Relaxed structures: Pm-3m ScPt3(100) on Fm-3m RbH(100)

9 cells of ScPt3(100) on 8 of RbH(100), with [001] along [001]; the film is strained by +0.0% and +0.0% in the plane and +0.2% along its normal. The learned potential PET-MAD placed the film on the substrate, for up to three pairs of terminations. DFT then relaxed up to 6 Å on each side of the interface, with the rest of the substrate held and the rest of the film rigid, and the same atoms of each slab alone.

The interface (56 H, 81 Pt, 56 Rb and 27 Sc atoms), relaxed in r2SCAN+rVV10:
220
Lattice="8.4297 8.4297 0 -8.4297 8.4297 0 0 0 44.8" pbc="T T F"
H 2.102 2.103 6.941
Rb -0.001 4.213 6.867
Rb 4.214 4.214 6.867
H -2.113 6.318 6.941
H 2.102 6.318 6.941
H 6.317 6.318 6.941
Rb -4.216 8.428 6.867
Rb -0.001 8.428 6.867
Rb 4.214 8.428 6.867
Rb 8.428 8.428 6.867
H -2.113 10.533 6.941
H 2.102 10.533 6.941
H 6.317 10.533 6.941
Rb -0.001 12.643 6.867
Rb 4.214 12.643 6.867
H 2.102 14.748 6.941
H -0.002 0.002 9.832
Rb -2.098 2.116 9.847
Rb 2.117 2.116 9.847
H -4.217 4.217 9.832
H -0.002 4.217 9.832
H 4.213 4.217 9.832
Rb -6.313 6.331 9.847
Rb -2.098 6.331 9.847
Rb 2.117 6.33 9.847
Rb 6.332 6.331 9.847
H -4.217 8.431 9.832
H -0.002 8.431 9.832
H 4.213 8.431 9.832
Rb -2.098 10.545 9.847
Rb 2.117 10.545 9.847
H -0.002 12.646 9.832
Rb 0 0 12.827
H -2.107 2.107 12.827
H 2.107 2.107 12.827
Rb -4.215 4.215 12.827
Rb 0 4.215 12.827
Rb 4.215 4.215 12.827
H -6.322 6.322 12.827
H -2.107 6.322 12.827
H 2.107 6.322 12.827
H 6.322 6.322 12.827
Rb -4.215 8.43 12.827
Rb 0 8.43 12.827
Rb 4.215 8.43 12.827
H -2.107 10.537 12.827
H 2.107 10.537 12.827
Rb 0 12.645 12.827
H 0 0 15.807
Rb -2.107 2.107 15.807
Rb 2.107 2.107 15.807
H -4.215 4.215 15.807
H 0 4.215 15.807
H 4.215 4.215 15.807
Rb -6.322 6.322 15.807
Rb -2.107 6.322 15.807
Rb 2.107 6.322 15.807
Rb 6.322 6.322 15.807
H -4.215 8.43 15.807
H 0 8.43 15.807
H 4.215 8.43 15.807
Rb -2.107 10.537 15.807
Rb 2.107 10.537 15.807
H 0 12.645 15.807
Rb 0 0 18.787
H -2.107 2.107 18.787
H 2.107 2.107 18.787
Rb -4.215 4.215 18.787
Rb 0 4.215 18.787
Rb 4.215 4.215 18.787
H -6.322 6.322 18.787
H -2.107 6.322 18.787
H 2.107 6.322 18.787
H 6.322 6.322 18.787
Rb -4.215 8.43 18.787
Rb 0 8.43 18.787
Rb 4.215 8.43 18.787
H -2.107 10.537 18.787
H 2.107 10.537 18.787
Rb 0 12.645 18.787
Rb -2.096 2.103 21.71
Rb -2.099 6.315 21.709
Rb -2.109 10.532 21.706
Rb 2.112 10.55 21.742
Rb -2.109 14.744 21.706
Rb 2.11 14.723 21.741
Rb 2.107 2.112 21.798
H -4.102 4.208 21.768
H -0.094 4.209 21.787
Rb 2.108 6.305 21.804
H -4.119 8.42 21.799
H -0.091 8.429 21.797
H 4.313 8.428 21.799
H 8.339 8.416 21.794
H -4.118 12.637 21.793
H -0.107 12.636 21.767
H 2.116 10.576 24.407
H 2.112 14.707 24.405
H 2.111 6.328 24.508
H -6.327 10.524 24.501
Rb -8.162 8.349 25.087
Rb -4.463 8.368 25.085
Rb 0.27 8.506 25.091
Rb 3.978 8.495 25.09
Rb 0.237 12.637 25.128
Rb 3.954 12.641 25.13
Rb 0.177 4.205 25.214
Rb 4.007 4.205 25.184
H -1.721 6.939 26.906
H 6.148 6.943 26.914
H -2.277 9.851 26.914
H 6.702 9.854 26.905
Pt -2.031 2.809 27.931
Pt -2.03 5.556 27.934
Pt -1.991 8.394 27.894
Pt 6.439 8.398 27.894
Pt -1.944 11.239 27.929
Pt -1.945 13.986 27.931
Pt 0.858 2.762 28.093
Pt -4.818 5.599 28.083
Pt 0.858 5.603 28.096
Pt 3.611 5.603 28.102
Pt -7.563 8.4 28.134
Pt -4.829 8.398 28.143
Pt 0.867 8.392 28.136
Pt 3.599 8.394 28.144
Pt -4.818 11.191 28.099
Pt 0.857 11.197 28.07
Pt 3.611 11.195 28.079
Pt 0.857 14.027 28.073
Pt -0.62 1.363 29.947
Pt -3.339 4.182 29.944
Sc -0.579 4.181 29.924
Sc -3.367 6.975 29.941
Pt -0.62 7.001 29.949
Sc -0.597 9.819 29.93
Sc 5.062 9.82 29.939
Sc -3.384 12.612 29.93
Pt -0.626 12.611 29.936
Sc -0.597 15.405 29.932
Pt 2.233 4.181 29.995
Pt -6.199 6.979 30.017
Sc 2.231 6.984 30.019
Pt 5.084 7.002 29.954
Sc -6.199 9.811 30.016
Pt -3.345 9.792 29.953
Pt 2.231 9.816 30.016
Sc 2.231 12.611 29.965
Pt -1.977 2.777 31.946
Pt -1.977 5.588 31.946
Pt -1.982 8.397 31.945
Pt 6.448 8.397 31.945
Pt -1.985 11.207 31.945
Pt -1.986 14.017 31.945
Pt 0.821 2.78 31.96
Pt -4.785 5.583 31.956
Pt 0.821 5.584 31.96
Pt 3.644 5.584 31.961
Pt -7.613 8.397 31.961
Pt -4.782 8.397 31.963
Pt 0.817 8.398 31.961
Pt 3.647 8.397 31.963
Pt -4.786 11.209 31.961
Pt 0.818 11.211 31.955
Pt 3.646 11.211 31.956
Pt 0.818 14.012 31.955
Pt -0.576 1.373 33.928
Pt -3.386 4.183 33.928
Sc -0.579 4.181 33.929
Pt 2.234 4.183 33.928
Pt -6.196 6.993 33.928
Sc -3.388 6.991 33.929
Pt -0.576 6.993 33.928
Sc 2.231 6.991 33.929
Pt 5.043 6.993 33.928
Sc -6.198 9.801 33.929
Pt -3.386 9.803 33.928
Sc -0.579 9.801 33.929
Pt 2.234 9.803 33.928
Sc 5.041 9.801 33.929
Sc -3.388 12.611 33.929
Pt -0.576 12.613 33.928
Sc 2.231 12.611 33.929
Sc -0.578 15.421 33.929
Pt -1.982 2.779 35.925
Pt 0.83 2.779 35.925
Pt -4.792 5.588 35.925
Pt -1.98 5.589 35.925
Pt 0.828 5.588 35.925
Pt 3.64 5.589 35.925
Pt -7.602 8.398 35.925
Pt -4.79 8.399 35.925
Pt -1.982 8.398 35.925
Pt 0.83 8.399 35.925
Pt 3.638 8.398 35.925
Pt 6.449 8.399 35.925
Pt -4.792 11.208 35.925
Pt -1.98 11.209 35.925
Pt 0.828 11.208 35.925
Pt 3.639 11.209 35.925
Pt -1.982 14.018 35.925
Pt 0.83 14.019 35.925
Pt -0.577 1.376 37.87
Pt -3.387 4.186 37.87
Sc -0.577 4.183 37.945
Pt 2.233 4.186 37.87
Pt -6.197 6.996 37.87
Sc -3.387 6.993 37.945
Pt -0.577 6.996 37.87
Sc 2.233 6.993 37.945
Pt 5.043 6.996 37.87
Sc -6.197 9.803 37.945
Pt -3.387 9.806 37.87
Sc -0.577 9.803 37.945
Pt 2.233 9.806 37.87
Sc 5.043 9.803 37.945
Sc -3.387 12.613 37.945
Pt -0.577 12.615 37.87
Sc 2.233 12.613 37.945
Sc -0.577 15.423 37.945

The strained slab of Pm-3m ScPt3(100) alone (81 Pt and 27 Sc atoms), relaxed in r2SCAN+rVV10:
108
Lattice="8.4297 8.4297 0 -8.4297 8.4297 0 0 0 23.04" pbc="T T F"
Pt -1.98 2.776 6.588
Pt 0.83 2.776 6.588
Pt -4.79 5.587 6.588
Pt -1.98 5.586 6.588
Pt 0.829 5.587 6.588
Pt 3.639 5.586 6.588
Pt -7.6 8.396 6.588
Pt -4.79 8.396 6.588
Pt -1.981 8.396 6.588
Pt 0.829 8.396 6.588
Pt 3.639 8.396 6.588
Pt 6.449 8.396 6.588
Pt -4.79 11.206 6.588
Pt -1.98 11.206 6.588
Pt 0.829 11.206 6.588
Pt 3.639 11.206 6.588
Pt -1.981 14.016 6.588
Pt 0.83 14.016 6.588
Sc -0.576 4.181 8.433
Sc -3.386 6.991 8.433
Sc 2.234 6.991 8.434
Sc -6.196 9.801 8.434
Sc -0.576 9.801 8.433
Sc 5.044 9.801 8.433
Sc -3.386 12.611 8.433
Sc 2.234 12.611 8.434
Sc -0.576 15.421 8.433
Pt -0.576 1.371 8.494
Pt -3.386 4.181 8.494
Pt 2.234 4.181 8.494
Pt -6.196 6.991 8.494
Pt -0.576 6.991 8.494
Pt 5.044 6.991 8.494
Pt -3.386 9.801 8.494
Pt 2.234 9.801 8.494
Pt -0.576 12.611 8.494
Pt -1.981 2.776 10.461
Pt 0.829 2.777 10.461
Pt -4.791 5.586 10.461
Pt -1.981 5.587 10.461
Pt 0.829 5.586 10.461
Pt 3.639 5.587 10.461
Pt -7.601 8.396 10.461
Pt -4.791 8.396 10.461
Pt -1.981 8.396 10.461
Pt 0.829 8.396 10.461
Pt 3.639 8.396 10.461
Pt 6.449 8.396 10.461
Pt -4.791 11.206 10.461
Pt -1.981 11.206 10.461
Pt 0.829 11.206 10.461
Pt 3.639 11.206 10.461
Pt -1.981 14.016 10.461
Pt 0.829 14.016 10.461
Pt -0.575 1.372 12.43
Pt -3.385 4.182 12.43
Sc -0.577 4.18 12.431
Pt 2.235 4.182 12.43
Pt -6.195 6.992 12.43
Sc -3.387 6.99 12.431
Pt -0.575 6.992 12.43
Sc 2.233 6.99 12.431
Pt 5.045 6.992 12.43
Sc -6.197 9.8 12.431
Pt -3.385 9.802 12.43
Sc -0.577 9.8 12.431
Pt 2.235 9.802 12.43
Sc 5.043 9.8 12.431
Sc -3.387 12.61 12.431
Pt -0.575 12.612 12.43
Sc 2.233 12.61 12.431
Sc -0.577 15.42 12.431
Pt -1.98 2.778 14.428
Pt 0.831 2.778 14.428
Pt -4.79 5.587 14.428
Pt -1.979 5.588 14.428
Pt 0.829 5.587 14.428
Pt 3.641 5.588 14.428
Pt -7.6 8.397 14.428
Pt -4.789 8.398 14.428
Pt -1.981 8.397 14.428
Pt 0.831 8.398 14.428
Pt 3.639 8.397 14.428
Pt 6.451 8.398 14.428
Pt -4.79 11.207 14.428
Pt -1.979 11.208 14.428
Pt 0.829 11.207 14.428
Pt 3.641 11.208 14.428
Pt -1.98 14.017 14.428
Pt 0.831 14.018 14.428
Pt -0.576 1.375 16.373
Pt -3.386 4.185 16.373
Sc -0.576 4.182 16.447
Pt 2.234 4.185 16.373
Pt -6.196 6.995 16.373
Sc -3.386 6.992 16.447
Pt -0.576 6.995 16.373
Sc 2.234 6.992 16.447
Pt 5.044 6.995 16.373
Sc -6.196 9.802 16.447
Pt -3.386 9.805 16.373
Sc -0.576 9.802 16.447
Pt 2.234 9.805 16.373
Sc 5.044 9.802 16.447
Sc -3.386 12.612 16.447
Pt -0.576 12.614 16.373
Sc 2.234 12.612 16.447
Sc -0.576 15.422 16.447

The interface (56 H, 81 Pt, 56 Rb and 27 Sc atoms), relaxed in r2SCAN+rVV10:
220
Lattice="8.4297 8.4297 0 -8.4297 8.4297 0 0 0 44.8" pbc="T T F"
Rb -0.001 4.213 6.931
Rb 4.214 4.214 6.931
Rb -4.216 8.428 6.931
Rb -0.001 8.428 6.931
Rb 4.214 8.428 6.931
Rb 8.428 8.428 6.931
Rb -0.001 12.643 6.931
Rb 4.214 12.643 6.931
H 2.102 2.103 7.005
H -2.113 6.318 7.005
H 2.102 6.318 7.005
H 6.317 6.318 7.005
H -2.113 10.533 7.005
H 2.102 10.533 7.005
H 6.317 10.533 7.005
H 2.102 14.748 7.005
H -0.002 0.002 9.896
Rb -2.098 2.116 9.911
Rb 2.117 2.116 9.911
H -4.217 4.217 9.896
H -0.002 4.217 9.896
H 4.213 4.217 9.896
Rb -6.313 6.331 9.911
Rb -2.098 6.331 9.911
Rb 2.117 6.33 9.911
Rb 6.332 6.331 9.911
H -4.217 8.431 9.896
H -0.002 8.431 9.896
H 4.213 8.431 9.896
Rb -2.098 10.545 9.911
Rb 2.117 10.545 9.911
H -0.002 12.646 9.896
Rb 0 0 12.891
H -2.107 2.107 12.891
H 2.107 2.107 12.891
Rb -4.215 4.215 12.891
Rb 0 4.215 12.891
Rb 4.215 4.215 12.891
H -6.322 6.322 12.891
H -2.107 6.322 12.891
H 2.107 6.322 12.891
H 6.322 6.322 12.891
Rb -4.215 8.43 12.891
Rb 0 8.43 12.891
Rb 4.215 8.43 12.891
H -2.107 10.537 12.891
H 2.107 10.537 12.891
Rb 0 12.645 12.891
H 0 0 15.871
Rb -2.107 2.107 15.871
Rb 2.107 2.107 15.871
H -4.215 4.215 15.871
H 0 4.215 15.871
H 4.215 4.215 15.871
Rb -6.322 6.322 15.871
Rb -2.107 6.322 15.871
Rb 2.107 6.322 15.871
Rb 6.322 6.322 15.871
H -4.215 8.43 15.871
H 0 8.43 15.871
H 4.215 8.43 15.871
Rb -2.107 10.537 15.871
Rb 2.107 10.537 15.871
H 0 12.645 15.871
Rb 0 0 18.852
H -2.107 2.107 18.852
H 2.107 2.107 18.852
Rb -4.215 4.215 18.852
Rb 0 4.215 18.852
Rb 4.215 4.215 18.852
H -6.322 6.322 18.852
H -2.107 6.322 18.852
H 2.107 6.322 18.852
H 6.322 6.322 18.852
Rb -4.215 8.43 18.852
Rb 0 8.43 18.852
Rb 4.215 8.43 18.852
H -2.107 10.537 18.852
H 2.107 10.537 18.852
Rb 0 12.645 18.852
Rb 6.245 6.345 21.668
H 4.053 8.426 21.704
Rb 6.245 10.51 21.668
Rb 2.1 2.129 21.84
H 0.034 4.215 21.803
H -4.233 4.34 21.797
H -4.234 12.514 21.798
H 0.035 12.639 21.804
Rb 2.1 14.726 21.84
Rb -2.046 6.285 21.868
Rb 2.167 6.263 21.886
Rb -2.046 10.571 21.868
Rb 2.168 10.591 21.887
H -8.339 8.427 22.004
H 0.031 8.427 21.964
H -4.188 8.427 22.059
H 5.842 6.339 24.252
H 5.841 10.512 24.251
Rb -0.182 3.604 24.851
Rb 4.049 8.425 24.928
Rb -0.179 13.25 24.851
Rb -3.878 4.512 25.03
Rb 7.617 8.426 24.988
Rb -3.878 12.341 25.029
Rb -5.261 8.428 25.116
Rb -0.494 8.427 25.095
H 2.15 2.545 25.642
H 2.151 14.312 25.642
H -1.203 5.834 25.738
H -1.203 11.021 25.739
H 1.951 5.641 26.294
H 1.95 11.207 26.294
Sc 1.979 2.78 27.823
Sc -0.881 5.637 27.828
Sc -0.881 11.222 27.828
Sc 1.979 14.079 27.823
Pt 2 5.641 27.902
Pt 2 11.22 27.902
Pt -0.852 2.778 28.084
Pt -3.654 5.641 28.135
Pt 4.828 8.43 28.142
Pt -3.654 11.218 28.136
Pt -0.852 14.081 28.084
Sc 4.803 5.666 28.163
Pt -6.471 8.43 28.151
Pt -0.852 8.429 28.199
Sc 1.998 8.43 28.163
Sc 4.803 11.193 28.163
Sc -3.634 8.43 28.251
Sc 7.595 8.43 28.268
Pt 0.579 4.231 29.95
Pt 0.579 12.629 29.95
Pt -2.224 4.22 30.032
Pt 3.346 4.227 29.998
Pt 0.584 6.988 30.012
Pt 3.365 7.015 30.048
Pt 3.365 9.845 30.048
Pt 0.583 9.871 30.012
Pt -2.223 12.639 30.032
Pt 3.346 12.632 29.998
Pt 0.583 1.442 30.068
Pt -5.079 6.995 30.063
Pt -2.219 6.99 30.081
Pt 6.185 7.013 30.115
Pt 6.185 9.846 30.115
Pt -5.08 9.864 30.062
Pt -2.219 9.869 30.081
Pt 0.583 15.417 30.068
Pt -0.831 2.826 32.033
Sc 1.965 2.834 32.02
Pt -3.65 5.614 32.03
Sc -0.819 5.607 32.019
Pt 1.967 5.614 32.018
Sc 4.774 5.601 32.023
Pt -6.452 8.43 32.036
Sc -3.649 8.43 32.016
Pt -0.833 8.43 32.029
Sc 1.958 8.429 32.011
Sc 7.61 8.43 32.04
Pt -3.65 11.245 32.03
Pt 1.967 11.245 32.018
Sc -0.819 11.252 32.019
Sc 4.774 11.258 32.024
Pt -0.831 14.033 32.033
Sc 1.965 14.025 32.02
Pt 4.772 8.43 32.053
Pt 0.568 1.405 33.997
Pt -2.242 4.215 33.997
Pt 0.569 4.215 33.998
Pt 3.378 4.215 33.997
Pt -5.052 7.025 33.997
Pt -2.241 7.024 33.998
Pt 0.568 7.025 33.997
Pt 3.378 7.024 33.998
Pt 6.188 7.025 33.997
Pt -5.051 9.834 33.998
Pt -2.242 9.835 33.997
Pt 0.569 9.834 33.998
Pt 3.378 9.835 33.997
Pt 6.188 9.834 33.998
Pt -2.241 12.644 33.998
Pt 0.568 12.645 33.997
Pt 3.378 12.644 33.998
Pt 0.569 15.454 33.998
Pt -0.837 2.81 35.961
Sc 1.976 2.811 36.023
Pt -3.647 5.62 35.961
Sc -0.834 5.621 36.023
Pt 1.973 5.62 35.961
Sc 4.786 5.621 36.023
Pt -6.457 8.429 35.961
Sc -3.644 8.431 36.023
Pt -0.837 8.429 35.961
Sc 1.976 8.431 36.023
Pt 4.783 8.429 35.961
Sc 7.596 8.431 36.023
Pt -3.647 11.239 35.961
Sc -0.834 11.241 36.023
Pt 1.973 11.239 35.961
Sc 4.786 11.241 36.023
Pt -0.837 14.049 35.961
Sc 1.976 14.05 36.023
Pt 0.57 1.405 37.877
Pt -2.24 4.215 37.877
Pt 0.57 4.215 37.878
Pt 3.38 4.215 37.877
Pt -5.05 7.025 37.877
Pt -2.24 7.025 37.878
Pt 0.57 7.025 37.877
Pt 3.38 7.025 37.878
Pt 6.19 7.025 37.877
Pt -5.05 9.835 37.878
Pt -2.24 9.835 37.877
Pt 0.57 9.835 37.878
Pt 3.38 9.835 37.877
Pt 6.19 9.835 37.878
Pt -2.24 12.644 37.878
Pt 0.57 12.644 37.877
Pt 3.38 12.644 37.878
Pt 0.57 15.454 37.878

The strained slab of Pm-3m ScPt3(100) alone (81 Pt and 27 Sc atoms), relaxed in r2SCAN+rVV10:
108
Lattice="8.4297 8.4297 0 -8.4297 8.4297 0 0 0 23.04" pbc="T T F"
Sc 1.975 2.809 6.644
Sc -0.835 5.619 6.644
Sc 4.785 5.619 6.644
Sc -3.645 8.429 6.644
Sc 1.975 8.429 6.644
Sc 7.594 8.429 6.644
Sc -0.835 11.239 6.644
Sc 4.784 11.239 6.644
Sc 1.975 14.048 6.644
Pt -0.835 2.809 6.687
Pt -3.645 5.619 6.687
Pt 1.975 5.619 6.687
Pt -6.455 8.429 6.687
Pt -0.835 8.429 6.687
Pt 4.784 8.429 6.687
Pt -3.645 11.239 6.687
Pt 1.975 11.239 6.687
Pt -0.835 14.049 6.687
Pt 0.57 1.404 8.615
Pt -2.24 4.214 8.615
Pt 0.57 4.214 8.614
Pt 3.38 4.214 8.615
Pt -5.05 7.024 8.615
Pt -2.24 7.024 8.614
Pt 0.57 7.024 8.615
Pt 3.379 7.024 8.614
Pt 6.189 7.024 8.615
Pt -5.05 9.834 8.614
Pt -2.24 9.834 8.615
Pt 0.57 9.834 8.614
Pt 3.38 9.834 8.615
Pt 6.189 9.834 8.614
Pt -2.24 12.644 8.614
Pt 0.57 12.644 8.615
Pt 3.379 12.644 8.614
Pt 0.57 15.454 8.614
Pt -0.835 2.809 10.595
Sc 1.975 2.809 10.594
Pt -3.645 5.619 10.595
Sc -0.835 5.619 10.594
Pt 1.975 5.619 10.595
Sc 4.785 5.619 10.594
Pt -6.455 8.429 10.595
Sc -3.645 8.429 10.594
Pt -0.835 8.429 10.595
Sc 1.975 8.429 10.594
Pt 4.784 8.429 10.595
Sc 7.595 8.429 10.594
Pt -3.645 11.239 10.595
Sc -0.835 11.239 10.594
Pt 1.974 11.239 10.595
Sc 4.785 11.239 10.594
Pt -0.835 14.049 10.595
Sc 1.975 14.048 10.594
Pt 0.569 1.404 12.565
Pt -2.241 4.214 12.565
Pt 0.57 4.213 12.565
Pt 3.379 4.214 12.565
Pt -5.051 7.024 12.565
Pt -2.24 7.023 12.565
Pt 0.569 7.024 12.565
Pt 3.38 7.023 12.565
Pt 6.189 7.024 12.565
Pt -5.05 9.833 12.565
Pt -2.241 9.834 12.565
Pt 0.57 9.833 12.565
Pt 3.379 9.834 12.565
Pt 6.19 9.833 12.565
Pt -2.24 12.643 12.565
Pt 0.569 12.644 12.565
Pt 3.38 12.643 12.565
Pt 0.57 15.453 12.565
Pt -0.836 2.809 14.529
Pt -3.646 5.619 14.529
Pt 1.974 5.619 14.529
Pt -6.455 8.428 14.529
Pt -0.836 8.428 14.529
Pt 4.784 8.428 14.529
Pt -3.645 11.238 14.529
Pt 1.974 11.238 14.529
Pt -0.836 14.048 14.529
Sc 1.977 2.81 14.591
Sc -0.833 5.62 14.591
Sc 4.787 5.62 14.591
Sc -3.643 8.43 14.591
Sc 1.977 8.43 14.591
Sc 7.597 8.43 14.591
Sc -0.833 11.24 14.591
Sc 4.787 11.24 14.591
Sc 1.977 14.049 14.591
Pt 0.572 1.404 16.445
Pt -2.238 4.214 16.445
Pt 0.571 4.214 16.445
Pt 3.381 4.214 16.445
Pt -5.048 7.024 16.445
Pt -2.239 7.024 16.445
Pt 0.572 7.024 16.445
Pt 3.381 7.024 16.445
Pt 6.191 7.024 16.445
Pt -5.048 9.834 16.445
Pt -2.238 9.834 16.445
Pt 0.571 9.834 16.445
Pt 3.381 9.834 16.445
Pt 6.191 9.834 16.445
Pt -2.239 12.643 16.445
Pt 0.572 12.643 16.445
Pt 3.381 12.643 16.445
Pt 0.571 15.453 16.445
